Relaxed structures: Mo3Cr on amorphous HfO2

The learned potential PET-MAD made the oxide and the electrode by melting and quenching. DFT then relaxed the atoms toward forces of 0.1 eV/Å.

A periodic stack of oxide and electrode (Cr21Hf42Mo61O84), relaxed in r2SCAN:
208
Lattice="10.5 0 0 0 10.5 0 0 0 26.0029" pbc="T T T"
Hf 1.678 0.252 0.019
O 8.73 2.809 0.119
Hf 3.662 5.316 0.204
Hf 5.256 10.402 0.35
Hf 6.588 6.768 0.908
O 6.671 8.953 0.866
O 1.033 1.963 1.047
O 10.369 7.536 1.137
O 8.743 0.471 1.594
O 0.361 4.413 1.599
O 5.27 5.385 1.58
O 3.129 3.99 1.729
O 2.894 6.607 1.705
O 4.256 9.301 1.817
O 1.514 9.775 1.855
Hf 10.025 9.35 2.044
O 8.209 6.274 2.112
O 5.731 0.907 2.166
Hf 10.168 6.006 2.499
Hf 1.612 3.102 2.721
O 6.129 7.424 2.833
Hf 2.808 8.359 2.852
Hf 6.355 9.385 2.981
Hf 4.047 5.261 3.237
O 8.44 8.65 3.222
Hf 8.651 1.571 3.294
O 0.802 7.411 3.503
O 2.546 1.474 3.594
Hf 4.542 1.47 3.719
O 10.296 2.719 3.747
O 4.903 3.439 3.797
O 10.021 0.095 3.9
O 2.2 4.503 4.115
O 9.207 5.303 4.114
Hf 7.642 6.743 4.132
O 3.736 7.086 4.157
O 7.421 0.314 4.27
O 4.853 10.057 4.281
O 7.625 2.954 4.395
O 2 9.316 4.65
O 5.917 5.73 4.712
O 6.766 8.483 5.163
Hf 1.164 0.707 5.272
Hf 8.701 9.501 5.322
O 9.294 7.574 5.387
Hf 9.277 3.684 5.488
Hf 0.878 7.806 5.539
Hf 5.994 3.774 5.558
O 5.254 1.68 5.798
O 10.037 1.823 6.134
O 2.216 2.27 6.097
O 4.142 4.702 6.09
Hf 4.443 6.838 6.14
O 0.09 9.648 6.228
Hf 5.691 10.134 6.179
Hf 2.126 4.318 6.303
O 7.687 4.747 6.341
O 0.183 4.891 6.275
O 2.325 6.559 6.279
O 4.2 8.816 6.47
O 7.634 10.227 6.971
Mo 7.202 6.23 7.9
Mo 2.754 1.757 8.043
Mo 5.348 2.155 7.995
Mo 1.097 9.704 8.085
Mo 9.966 2.101 8.2
Mo 7.486 3.612 8.181
Mo 4.126 4.545 8.326
Mo 10.032 4.931 8.263
Mo 7.433 8.675 8.409
Mo 3.45 9.175 8.352
Mo 2.084 6.606 8.474
Mo 7.936 0.994 8.835
Mo 9.829 7.47 8.874
Mo 5.208 7.28 9.162
Mo 1.355 3.744 9.575
Mo 4.993 0.144 9.659
Mo 9.827 9.899 9.755
Mo 5.943 4.587 10.053
Mo 2.035 0.545 10.2
Cr 1.724 8.268 10.192
Cr 8.824 3.61 10.297
Mo 8.029 6.38 10.302
Mo 3.752 2.912 10.388
Cr 0.473 5.886 10.602
Mo 3.356 5.99 10.608
Mo 7.241 9.109 10.788
Mo 6.308 2.061 10.905
Mo 10.125 1.452 11.104
Cr 3.667 8.826 11.251
Mo 9.89 8.042 11.553
Mo 5.643 6.936 11.837
Cr 10.106 3.591 12.156
Mo 7.414 4.466 12.195
Mo 3.947 0.989 12.349
Cr 4.673 4.178 12.299
Mo 1.912 4.825 12.421
Cr 8.139 1.873 12.451
Mo 1.784 2.216 12.481
Cr 1.57 7.508 12.498
Cr 1.198 9.962 12.722
Mo 6.206 10.147 12.859
Mo 9.85 5.791 12.97
Mo 8.943 10.116 12.991
Mo 7.672 7.484 13.234
Mo 3.593 6.688 13.492
Cr 3.43 9.386 13.455
Mo 6.053 2.585 13.77
Cr 10.172 1.7 13.938
Mo 5.992 5.392 14.155
Cr 10.097 8.044 14.201
Mo 3.371 3.682 14.301
Cr 8.494 3.674 14.285
Cr 5.406 8.277 14.382
Cr 0.486 3.712 14.678
Mo 4.937 0.632 14.969
Mo 2.192 0.881 15.021
Mo 1.286 5.989 15.023
Cr 1.649 8.471 14.953
Mo 7.819 1.213 15.217
Cr 10.304 10.166 15.237
Cr 8.088 8.941 15.268
Mo 8.829 5.821 15.413
Mo 4.046 5.821 15.899
Mo 3.787 8.809 16.107
Mo 6.573 4.004 16.258
Mo 6.381 7.012 16.291
Cr 4.446 2.725 16.467
Cr 8.939 3.166 16.485
Mo 0.441 1.933 16.839
Mo 10.158 7.808 16.812
Mo 6.171 9.842 16.779
Mo 2.282 3.743 16.854
Mo 8.961 0.2 17.217
Mo 1.368 9.614 17.225
Mo 3.226 0.869 17.295
Mo 2.236 6.834 17.32
Cr 6.338 1.689 17.351
Mo 0.096 4.859 17.464
Mo 7.912 5.727 17.796
Mo 8.102 8.317 17.987
Mo 4.648 5.216 18.16
Mo 4.837 7.67 18.267
O 6.377 1.899 19.257
Hf 4.507 2.673 19.386
O 8.487 9.939 19.382
O 0.355 4.921 19.589
O 7.826 6.823 19.705
Hf 1.352 3.155 19.834
O 3.202 4.273 19.848
O 5.557 8.772 19.878
Hf 6.631 0.021 19.986
O 5.168 6.237 19.977
O 2.923 1.628 20.104
Hf 10.349 10.256 20.078
O 0.027 1.719 20.507
O 1.732 9.599 20.512
Hf 9.433 5.94 20.609
O 10.053 8.133 20.899
O 5.44 3.718 20.979
O 8.597 4.186 21.071
Hf 6.406 7.426 21.17
O 5.13 0.363 21.51
O 7.513 1.209 21.466
Hf 4.118 5.269 21.455
Hf 3.191 0.176 21.575
O 2.336 6.14 21.739
Hf 1.447 7.92 21.708
Hf 7.118 3.137 21.796
O 7.184 9.211 21.877
O 1.145 3.37 21.951
O 9.925 10.472 22.152
O 8.062 6.79 22.321
O 10.46 6.018 22.442
O 3.156 8.799 22.445
Hf 10.201 1.977 22.648
O 5.026 6.841 22.57
Hf 9.047 8.665 22.854
O 3.496 4.163 23.007
O 2.683 1.229 23.117
Hf 6.603 0.378 23.222
Hf 1.475 4.877 23.313
O 5.652 2.245 23.446
O 7.223 4.374 23.382
O 0.612 8.471 23.386
O 8.251 1.948 23.632
O 10.038 3.796 23.797
Hf 8.826 5.624 23.94
Hf 3.755 2.561 24.24
Hf 3.977 7.988 24.152
O 8.139 9.911 24.178
O 5.195 9.645 24.358
O 2.51 6.454 24.598
O 9.153 7.522 24.574
O 0.24 1.431 24.658
Hf 6.905 3.339 25.069
O 2.152 3.728 25.064
O 0.193 5.58 25.147
Hf 0.661 7.614 25.265
O 2.419 8.946 25.309
Hf 8.83 0.768 25.515
O 6.705 1.151 25.526
O 4.952 3.78 25.473
O 4.977 6.871 25.529
O 7.567 5.324 25.621
O 3.574 1.066 25.793
Hf 0.177 3.442 25.798
O 10.287 9.766 25.965

A periodic stack of oxide and electrode (Cr21Hf42Mo61O84), relaxed in r2SCAN:
208
Lattice="10.5 0 0 0 10.5 0 0 0 25.7633" pbc="T T T"
Hf 7.887 6.8 0.237
O 6.572 8.955 0.268
Hf 7.429 0.286 0.378
O 9.333 8.308 0.498
O 0.905 5.669 0.601
Hf 2.24 7.452 0.74
O 6.85 2.129 0.838
O 3.502 9.198 1.019
O 2.253 1.098 1.441
O 9.024 0.299 1.61
O 3.911 3.209 1.606
Hf 0.255 1.595 1.721
O 3.826 6.634 1.748
O 6.474 6.836 1.683
Hf 5.188 8.383 1.716
O 9.265 3.358 1.79
O 6.027 4.289 1.852
Hf 4.189 1.238 2.048
O 8.892 6.344 2.184
O 5.901 10.383 2.157
Hf 10.473 5 2.262
O 1.036 7.551 2.367
Hf 9.873 8.848 2.441
Hf 7.408 3.113 2.705
Hf 4.12 4.864 2.755
O 0.932 3.181 2.905
O 0.537 10.475 2.976
O 8.04 8.773 3.214
O 2.166 5.307 3.347
O 5.734 1.964 3.616
Hf 7.178 6.644 3.556
O 3.357 0.605 3.776
O 5.591 8.261 3.807
Hf 7.08 10.453 3.942
O 7.798 4.642 3.972
O 8.306 1.569 4.086
O 5.331 5.582 4.174
O 10.481 5.386 4.398
O 0.071 8.44 4.427
O 3.607 3.45 4.6
Hf 1.467 6.868 4.569
O 2.793 8.414 4.612
Hf 1.65 10.252 4.662
Hf 1.451 3.713 4.815
O 1.116 1.669 5.095
O 8.317 7.017 5.208
Hf 4.451 1.639 5.279
O 5.709 10.485 5.38
Hf 4.524 8.799 5.536
O 9.865 3.324 5.674
Hf 9.543 1.27 5.834
Hf 8.729 5.061 5.812
O 8.219 10.009 5.752
O 2.542 5.383 5.935
O 3.279 0.035 6.131
Hf 4.717 4.957 6.067
Hf 9.464 8.361 6.263
O 0.267 10.135 6.266
O 4.986 7.061 6.362
O 6.831 5.059 6.573
O 0.729 7.271 6.56
O 5.269 2.92 6.665
Mo 10.231 3.569 7.75
Mo 7.534 9.923 7.889
Cr 6.568 3.661 8.066
Mo 2.484 4.75 8.098
Mo 2.077 7.72 8.107
Mo 3.085 10.083 8.089
Mo 7.662 6.312 8.338
Mo 10.285 6.258 8.261
Mo 0.479 10.449 8.336
Mo 4.562 7.385 8.351
Mo 4.306 2.273 8.671
Mo 8.694 1.373 8.838
Mo 1.39 2.308 8.925
Cr 8.584 4.297 9.204
Mo 4.896 5.014 9.26
Mo 9.117 8.793 9.398
Mo 5.366 10.401 9.4
Cr 2.205 6.053 10.014
Cr 1.088 8.597 10.04
Mo 6.436 7.795 10.11
Mo 6.455 2.638 10.155
Cr 0.574 4.289 10.192
Mo 2.559 0.737 10.42
Mo 3.49 8.641 10.618
Cr 10.353 0.418 10.775
Mo 3.237 3.539 10.861
Mo 7.173 5.263 10.891
Mo 9.741 6.288 10.888
Mo 7.57 0.01 10.984
Mo 9.069 2.873 11.254
Mo 4.355 6.304 11.331
Mo 4.739 1.06 11.743
Cr 0.844 2.116 11.952
Cr 1.584 7.146 12.032
Cr 10.417 9.013 12.179
Mo 8.204 8.078 12.339
Mo 5.418 9.144 12.274
Cr 2.096 9.876 12.366
Mo 0.672 4.428 12.672
Mo 7.152 2.076 12.837
Mo 5.279 3.847 12.832
Cr 9.136 0.489 12.874
Mo 8.302 4.823 13.14
Mo 6.153 6.626 13.133
Mo 2.914 2.144 13.277
Mo 3.109 5.024 13.353
Mo 3.476 7.625 13.537
Mo 10.201 6.845 13.648
Cr 0.948 0.486 14.027
Cr 9.502 2.521 14.008
Cr 7.007 9.742 14.005
Cr 3.775 10.124 14.189
Cr 1.399 8.601 14.425
Mo 5.26 1.618 14.482
Cr 1.32 3.157 14.729
Cr 7.957 6.936 14.743
Mo 9.466 9.33 14.798
Cr 5.507 8.287 15.007
Mo 6.798 3.899 15.233
Mo 9.781 4.604 15.394
Mo 4.815 5.884 15.436
Mo 1.667 6.018 15.373
Mo 7.713 1.062 15.596
Mo 3.678 3.719 15.787
Mo 10.398 1.522 16.047
Mo 2.921 1.014 16.068
Mo 3.434 8.14 16.313
Cr 5.364 10.26 16.382
Mo 10.079 7.399 16.557
Mo 7.472 8.803 16.634
Mo 1.228 9.523 16.644
Mo 7.663 5.881 16.962
Mo 5.413 2.349 17.058
Mo 8.579 2.976 17.131
Mo 1.416 3.58 17.296
Mo 2.71 5.827 17.649
Mo 9.668 10.162 17.699
Mo 5.452 4.928 17.841
Mo 5.379 7.486 17.844
Cr 3.717 9.984 17.817
Mo 10.181 5.217 17.91
Hf 7.18 0.92 18.648
Mo 8.462 7.678 18.667
O 1.539 2.582 19.102
Hf 3.413 1.832 19.223
O 5.527 2.104 19.295
O 8.35 2.548 19.255
O 10.302 0.334 19.572
Hf 7.81 4.693 19.733
O 3.787 10.408 19.718
O 2.356 6.003 19.839
O 5.007 7.839 19.847
O 7.214 9.718 19.758
O 5.579 4.659 19.933
O 9.967 4.638 20.007
Hf 10.279 2.369 20.131
O 7.499 6.593 20.236
Hf 4.197 6.146 20.6
O 9.594 7.783 20.607
Hf 5.488 9.665 20.654
Hf 0.571 6.292 20.89
O 3.551 2.41 21.18
Hf 10.318 9.628 21.232
O 1.444 8.261 21.321
Hf 5.51 3.035 21.377
O 7.51 3.623 21.493
O 6.134 1.006 21.553
O 9.361 1.168 21.795
O 0.884 2.647 21.781
O 4.195 4.613 22.095
Hf 7.942 7.371 22.093
O 6.14 8.69 22.269
O 1.473 5.341 22.387
O 3.815 7.182 22.376
O 9.133 5.716 22.471
O 8.777 9.251 22.453
O 6.414 5.99 22.692
Hf 2.524 3.446 22.795
Hf 7.601 1.309 22.976
O 0.69 10.122 23.073
Hf 2.197 8.221 23.222
O 6.177 2.904 23.462
Hf 7.744 4.514 23.496
O 0.22 7.465 23.506
Hf 0.114 1.767 23.572
O 2.367 1.665 23.74
O 8.812 2.803 23.774
Hf 4.671 5.83 23.856
O 3.614 9.598 23.854
Hf 5.535 9.028 24.134
O 0.863 3.641 24.166
O 7.938 7.77 24.203
O 6.417 0.32 24.291
Hf 0.443 5.545 24.327
Hf 9.765 9.026 24.369
O 8.838 0.367 24.54
O 3.821 4.105 24.561
O 2.441 6.621 24.578
O 6.362 5 25.051
O 8.997 5.377 25.075
O 4.971 7.368 25.075
Hf 2.531 0.393 25.286
O 1.367 9.002 25.303
O 0.528 1.219 25.525
Hf 5.3 3.292 25.738
O 4.396 1.269 25.756

A periodic stack of oxide and electrode (Cr21Hf42Mo61O84), relaxed in r2SCAN:
208
Lattice="10.5 0 0 0 10.5 0 0 0 25.774" pbc="T T T"
Hf 3.372 10.277 0.161
O 5.611 0.246 0.309
O 1.386 0.528 0.472
O 9.276 4.825 0.631
Hf 6.256 8.748 0.637
Hf 0.646 4.05 0.747
O 7.364 2.188 0.939
O 6.793 4.883 1.338
O 7.492 7.324 1.419
O 4.139 5.777 1.516
O 2.538 8.731 1.54
O 4.606 2.626 1.596
O 1.399 5.852 1.611
O 9.83 9.106 1.572
Hf 10.247 0.642 1.654
O 10.075 2.681 1.88
Hf 0.807 7.777 1.885
O 3.971 0.188 2.23
Hf 6.027 1.207 2.223
O 2.173 3.508 2.153
Hf 8.182 3.676 2.187
O 7.143 9.956 2.241
O 5.168 8.161 2.329
Hf 5.975 6.219 2.648
O 1.395 0.708 2.904
Hf 2.878 5.27 3.137
Hf 3.151 1.958 3.189
Hf 8.43 8.712 3.231
O 7.645 1.997 3.425
Hf 3.664 8.941 3.376
O 9.341 4.642 3.581
O 2.175 7.462 3.605
O 10.095 7.498 3.633
O 9.582 0.034 3.682
O 6.659 4.487 3.786
O 7.304 7.131 3.983
O 5.086 1.545 4.056
O 4.471 6.248 4.094
O 3.837 3.714 4.226
O 3.012 0.086 4.748
Hf 0.923 0.38 4.828
O 1.675 2.412 4.796
O 1.6 5.01 4.787
Hf 10.394 3.671 5.019
Hf 8.173 1.008 5.094
Hf 8.108 5.643 5.079
O 4.768 8.812 5.13
O 7.69 9.547 5.097
Hf 0.899 7.055 5.32
Hf 5.584 3.552 5.386
O 9.997 1.603 5.65
O 8.354 3.605 5.724
O 0.735 9.088 5.703
O 10.001 5.645 5.902
Hf 4.753 0.262 5.991
O 6.442 1.643 6.026
O 6.355 5.487 6.06
Hf 4.696 6.92 6.081
Hf 2.579 3.628 6.299
O 2.694 7.071 6.347
O 4.012 2.213 6.459
O 4.169 4.821 6.523
Mo 7.834 8.498 6.941
O 0.565 3.487 6.965
Mo 10.171 8.873 7.46
Mo 8.669 3.778 7.793
Mo 10.255 1.523 7.919
Mo 9.92 6.429 7.948
Mo 7.09 1.801 7.994
Mo 7.076 5.9 8.027
Mo 2.275 6.654 8.346
Mo 4.241 2.03 8.616
Mo 5.547 8.008 8.634
Mo 4.38 4.926 8.68
Cr 5.113 10.352 8.806
Mo 0.935 4.104 8.942
Mo 2.686 9.92 8.856
Mo 7.8 10.003 8.894
Cr 6.428 3.688 9.302
Cr 0.968 7.982 9.659
Mo 10.335 10.288 9.727
Mo 8.534 7.614 9.843
Mo 1.805 1.883 9.915
Mo 9.112 2.261 10.094
Mo 8.754 5.007 10.276
Cr 5.961 6.076 10.308
Mo 3.648 7.571 10.368
Mo 6.535 1.446 10.628
Cr 0.612 5.968 10.607
Mo 3.059 4.816 10.93
Cr 4.428 2.893 11.023
Mo 6.015 8.783 11.078
Mo 4.34 0.29 11.169
Mo 2.033 9.887 11.335
Mo 0.421 3.583 11.661
Mo 8.228 10.236 11.694
Mo 6.661 4.246 11.756
Mo 10.082 8.42 11.938
Cr 10.432 0.855 11.999
Mo 7.359 7.04 12.264
Mo 1.963 7.304 12.358
Mo 2.391 2.118 12.522
Cr 8.63 2.775 12.621
Mo 9.558 5.659 12.774
Mo 4.597 6.396 12.911
Mo 6.479 1.829 13.214
Cr 4.537 3.752 13.221
Cr 3.821 8.81 13.257
Mo 2.045 4.952 13.489
Mo 6.226 9.541 13.6
Mo 0.936 9.654 13.77
Mo 4.215 0.931 14.022
Cr 0.333 1.8 13.973
Mo 8.759 8.179 14.141
Mo 6.986 4.765 14.212
Mo 8.732 0.402 14.391
Cr 0.412 6.849 14.424
Cr 10.245 4.028 14.516
Mo 2.577 2.875 15.125
Cr 8.311 2.871 15.246
Mo 5.996 7.285 15.16
Mo 2.738 7.519 15.216
Cr 5.385 2.92 15.422
Mo 4.184 5.203 15.421
Mo 2.336 0.114 15.55
Cr 6.361 0.82 15.668
Cr 4.676 9.288 15.791
Mo 9.067 5.947 15.914
Mo 10.29 9.078 16.195
Cr 7.338 9.213 16.156
Cr 0.2 1.897 16.254
Mo 1.366 4.798 16.379
Mo 6.698 4.928 16.679
Mo 8.691 0.645 17.032
Mo 4.197 1.112 17.034
Mo 9.557 3.746 17.323
Mo 0.578 6.872 17.355
Cr 3.139 8.565 17.421
Mo 6.896 2.505 17.47
Mo 3.921 3.69 17.59
Cr 1.859 2.407 17.727
Mo 8.264 7.91 17.666
Mo 5.512 7.563 17.794
Mo 1.393 10.183 17.833
Mo 6.021 10.009 18.152
O 3.609 7.344 19.026
O 9.416 4.125 19.384
O 6.795 2.592 19.526
O 6.08 6.095 19.452
O 0.588 6.569 19.455
O 4.381 3.884 19.609
O 1.573 2.757 19.658
Hf 4.856 1.801 19.804
Hf 7.521 4.512 19.818
O 8.607 8.507 19.766
Hf 0.818 4.602 19.945
O 1.182 9.991 19.918
O 6.38 0.164 20.119
Hf 0.058 8.286 20.217
Hf 3.337 9.105 20.178
Hf 4.161 5.767 20.401
Hf 6.896 7.715 20.5
Hf 1.053 1.279 20.801
O 9.606 1.201 20.87
O 3.441 0.624 20.984
O 8.157 6.092 21.057
Hf 7.643 1.418 21.219
O 2.448 5.052 21.233
O 4.754 7.965 21.246
O 1.961 8.266 21.451
O 7.649 3.445 21.632
O 5.489 2.123 21.818
O 0.081 4.228 21.848
O 5.389 5.461 21.937
O 9.97 7.752 22.109
O 7.024 8.386 22.407
O 1.733 1.84 22.648
Hf 9.38 5.736 22.7
Hf 3.978 1.329 22.997
Hf 6.082 3.931 22.981
O 7.86 0.588 23.052
Hf 1.844 4.231 23.189
O 3.809 3.496 23.28
Hf 1.319 8.087 23.415
Hf 5.063 8.159 23.354
O 4.918 10.102 23.396
O 0.836 5.98 23.468
Hf 8.59 8.92 23.545
O 10.436 9.785 23.491
O 3.268 7.15 23.719
O 7.947 4.74 23.759
O 2.328 9.926 24.106
O 5.819 2.294 24.345
O 8.916 7.067 24.318
Hf 0.778 0.96 24.401
O 0.735 3.13 24.695
O 5.639 4.823 24.836
O 6.308 7.358 24.789
Hf 7.341 1.053 25.015
O 3.362 1.635 25.002
O 2.638 4.742 25.241
O 7.732 9.559 25.213
O 9.481 1.042 25.447
Hf 7.535 5.824 25.439
Hf 4.329 3.46 25.533
O 1.261 7.625 25.494
O 4.322 8.493 25.54
Hf 3.046 6.753 25.744

A periodic stack of oxide and electrode (Cr21Hf42Mo61O84), relaxed in r2SCAN:
208
Lattice="10.5 0 0 0 10.5 0 0 0 26.0464" pbc="T T T"
Hf 3.577 7.068 0.12
O 1.673 1.499 0.444
Hf 7.625 7.158 0.369
O 9.356 5.938 0.737
O 3.299 9.035 0.746
O 7.557 10.228 0.812
O 9.441 2.872 0.978
O 1.733 6.552 1.008
O 5.615 7.707 1.105
O 5.222 2.86 1.209
O 4.252 5.319 1.181
Hf 7.387 1.788 1.324
O 6.983 5.384 1.43
Hf 5.124 9.76 1.531
Hf 9.424 9.531 1.833
O 3.554 0.993 1.909
O 0.996 9.719 1.874
Hf 9.027 4.535 2.084
O 8.037 7.99 2.278
O 8.866 0.749 2.69
O 5.997 0.861 2.725
O 7.595 3.188 2.739
Hf 2.238 5.511 2.655
Hf 5.574 6.013 2.753
O 2.705 3.579 2.92
O 3.759 6.898 2.92
Hf 4.435 2.623 3.091
O 0.32 4.595 3.075
Hf 2.332 0.042 3.269
O 4.322 9.454 3.424
O 5.477 4.278 3.89
O 8.147 5.592 3.917
O 9.748 8.876 3.913
O 1.06 1.335 4.017
O 5.901 7.298 4.285
Hf 7.901 7.756 4.279
O 3.859 1.318 4.479
O 2.127 6.16 4.536
Hf 0.861 3.227 4.559
Hf 8.728 0.805 4.666
O 9.301 2.791 4.744
O 2.016 9.011 4.671
O 7.324 9.696 4.705
Hf 5.528 0.164 4.8
Hf 7.389 3.745 4.771
Hf 3.756 7.792 4.789
O 6.9 1.775 5.117
O 2.6 3.556 5.635
Hf 0.298 8.718 5.691
O 4.51 9.349 5.942
O 9.963 0.029 6.029
O 8.783 7.656 6.143
O 0.321 4.369 6.312
O 3.915 6.633 6.435
Hf 2.248 5.407 6.512
O 7.789 4.526 6.551
O 0.783 6.956 6.589
Hf 9.422 5.757 6.809
Mo 3.789 0.007 7.436
Mo 3.212 2.665 7.367
Mo 0.052 0.211 7.994
Mo 8.027 8.204 8.165
Cr 4.323 6.404 8.289
Mo 5.39 1.698 8.531
Mo 0.512 3.999 8.564
Mo 7.954 4.094 8.629
Mo 1.034 7.046 8.698
Cr 1.667 1.824 8.855
Mo 2.095 9.515 8.986
Mo 7.608 0.235 9.061
Cr 2.968 4.189 9.176
Cr 5.186 4.443 9.213
Mo 5.121 9.267 9.232
Cr 6.214 7.02 9.44
Mo 9.564 2.03 9.506
Mo 9.184 6.394 9.583
Cr 9.584 9.317 9.622
Cr 3.578 1.225 9.954
Cr 3.32 7.43 9.961
Cr 7.096 2.675 10.206
Mo 1.367 5.579 10.855
Cr 4.332 5.684 10.929
Mo 0.922 0.216 11.006
Mo 5.828 0.467 11.016
Mo 7.621 8.47 11.048
Cr 4.687 3.106 11.07
Mo 7.004 5.253 11.116
Mo 9.472 4.014 11.227
Mo 0.875 8.055 11.305
Mo 1.345 2.773 11.382
Mo 8.887 0.886 11.725
Mo 3.177 9.551 11.669
Mo 5.277 7.893 11.867
Mo 9.444 6.631 12.255
Cr 3.098 4.29 12.437
Mo 6.862 2.538 12.597
Mo 3.831 1.377 12.781
Mo 3.043 6.929 12.893
Mo 9.049 9.21 13.246
Cr 9.596 2.707 13.348
Mo 5.623 5.214 13.28
Mo 6.438 9.973 13.272
Cr 7.332 7.152 13.445
Cr 8.37 4.799 13.519
Mo 0.932 0.624 13.594
Mo 0.89 5.303 13.693
Cr 1.748 2.976 13.95
Cr 4.535 3.166 14.056
Mo 0.938 8.405 14.101
Mo 3.601 9.709 14.264
Cr 8.537 1 14.495
Mo 5.143 7.564 14.66
Mo 7.164 3.127 14.976
Mo 9.584 6.798 15.053
Mo 3.486 5.065 15.209
Mo 5.788 0.933 15.339
Cr 0.366 1.655 15.594
Mo 9.56 3.843 15.617
Mo 7.274 8.889 15.572
Mo 3.2 1.863 15.757
Mo 2.688 7.55 15.751
Mo 7.156 5.902 15.934
Mo 9.668 9.696 15.958
Cr 1.42 4.167 16.093
Mo 1.767 10.265 16.36
Mo 5.275 3.839 16.607
Cr 4.491 9.68 16.761
Mo 8.336 1.206 17.001
Mo 5.012 7.04 17.151
Mo 0.584 7.936 17.23
Mo 9.833 5.47 17.464
Mo 0.833 2.554 17.73
Mo 7.617 4.082 17.714
Mo 8.115 7.393 17.651
Mo 5.498 1.595 17.785
Mo 1.963 5.847 17.854
Mo 6.764 9.795 17.904
Mo 3.269 3.621 18.073
Mo 3.128 8.614 18.272
Mo 3.05 0.954 18.444
O 9.627 1.767 18.72
O 0.678 8.707 19.182
Hf 0.32 0.138 19.335
O 7.681 3.689 19.811
Hf 7.88 1.702 19.853
O 6.074 5.98 19.947
O 6.65 9.313 19.937
O 5.88 1.313 19.994
O 1.994 5.957 20.009
O 3.641 4.161 20.116
Hf 4.176 6.237 20.164
O 8.724 7.444 20.179
O 3.901 8.264 20.162
Hf 0.274 7.044 20.261
O 3.383 0.819 20.475
O 9.056 10.493 20.533
Hf 1.471 3.996 20.678
Hf 7.851 5.489 20.771
Hf 4.861 9.908 20.813
O 10.012 5.242 20.933
Hf 4.611 2.587 20.97
O 0.965 0.378 21.273
Hf 7.886 8.813 21.441
O 0.049 2.865 21.611
O 1.061 7.88 21.822
O 7.853 1.712 21.908
O 2.856 2.804 22.138
O 7.303 6.945 22.201
O 5.595 3.654 22.281
O 4.078 6.446 22.297
Hf 9.829 1.075 22.355
O 5.994 9.073 22.418
O 4.801 0.987 22.497
O 1.599 4.912 22.507
O 3.361 9.456 22.482
Hf 2.488 0.807 22.557
O 8.037 4.39 22.585
Hf 9.991 4.521 23.046
O 9.001 9.697 23.001
Hf 2.507 7.692 23.069
Hf 7.05 2.713 23.472
O 9.901 6.445 23.638
Hf 5.887 6.989 23.611
Hf 3.25 4.408 23.674
O 0.849 0.976 23.827
O 9.276 2.462 23.923
Hf 5.123 10.152 24.033
O 6.961 0.68 24.177
O 4.34 8.172 24.473
O 3.184 0.425 24.614
O 4.811 3.087 24.646
O 2.33 6.18 24.59
O 4.651 5.628 24.704
O 1.381 8.434 24.724
O 6.929 8.443 24.814
O 7.023 5.875 24.948
Hf 8.367 9.899 24.893
O 2.335 3.265 24.986
O 0.13 4.46 25.017
Hf 0.279 6.555 25.356
Hf 0.217 2.486 25.459
O 7.22 3.002 25.621
O 9.983 0.213 25.946
Hf 5.79 4.43 25.937
Hf 1.551 10.059 25.896
O 5.194 0.443 25.983
Hf 3.657 1.937 25.992
O 9.345 8.28 26.011
